Relaxed crystal structures

Ti2Pd2In (P4/mbm), relaxed in r2SCAN:
{"group": "P4/mbm", "cell": {"a": 7.418, "c": 3.074}, "sites": [["Ti", "4g", 0.1678, 0.6678, 0], ["Pd", "4h", 0.3711, 0.8711, 0.5], ["In", "2b", 0, 0, 0.5]]}

La2Ru2In (P4/mbm), no spin, relaxed in r2SCAN:
{"group": "P4/mbm", "cell": {"a": 7.283, "c": 4.432}, "sites": [["La", "4g", 0.1834, 0.6834, 0], ["Ru", "4h", 0.3812, 0.8812, 0.5], ["In", "2b", 0, 0, 0.5]]}

Ce2Rh2In (P4/mbm), relaxed in r2SCAN:
{"group": "P4/mbm", "cell": {"a": 7.634, "c": 3.701}, "sites": [["Ce", "4g", 0.1713, 0.6713, 0], ["Rh", "4h", 0.3626, 0.8626, 0.5], ["In", "2b", 0, 0, 0.5]]}

Ce2Ir2In (P4/mbm), relaxed in r2SCAN:
{"group": "P4/mbm", "cell": {"a": 7.669, "c": 3.701}, "sites": [["Ce", "4g", 0.1701, 0.6701, 0], ["Ir", "4h", 0.3639, 0.8639, 0.5], ["In", "2b", 0, 0, 0.5]]}

Ce2Ru2In (P4/mbm), no spin, relaxed in r2SCAN:
{"group": "P4/mbm", "cell": {"a": 7.531, "c": 3.706}, "sites": [["Ce", "4g", 0.1682, 0.6682, 0], ["Ru", "4h", 0.3573, 0.8573, 0.5], ["In", "2b", 0, 0, 0.5]]}

Ce2Co2In (P4/mbm), relaxed in r2SCAN:
{"group": "P4/mbm", "cell": {"a": 7.636, "c": 3.452}, "sites": [["Ce", "4g", 0.1667, 0.6667, 0], ["Co", "4h", 0.3685, 0.8685, 0.5], ["In", "2b", 0, 0, 0.5]]}

Ce2Co2In (P4/mbm), no spin, relaxed in r2SCAN:
{"group": "P4/mbm", "cell": {"a": 7.399, "c": 3.54}, "sites": [["Ce", "4g", 0.1674, 0.6674, 0], ["Co", "4h", 0.3653, 0.8653, 0.5], ["In", "2b", 0, 0, 0.5]]}

Zr2Pd2In (P4/mbm), relaxed in r2SCAN:
{"group": "P4/mbm", "cell": {"a": 7.519, "c": 3.419}, "sites": [["Zr", "4g", 0.1698, 0.6698, 0], ["Pd", "4h", 0.3712, 0.8712, 0.5], ["In", "2b", 0, 0, 0.5]]}
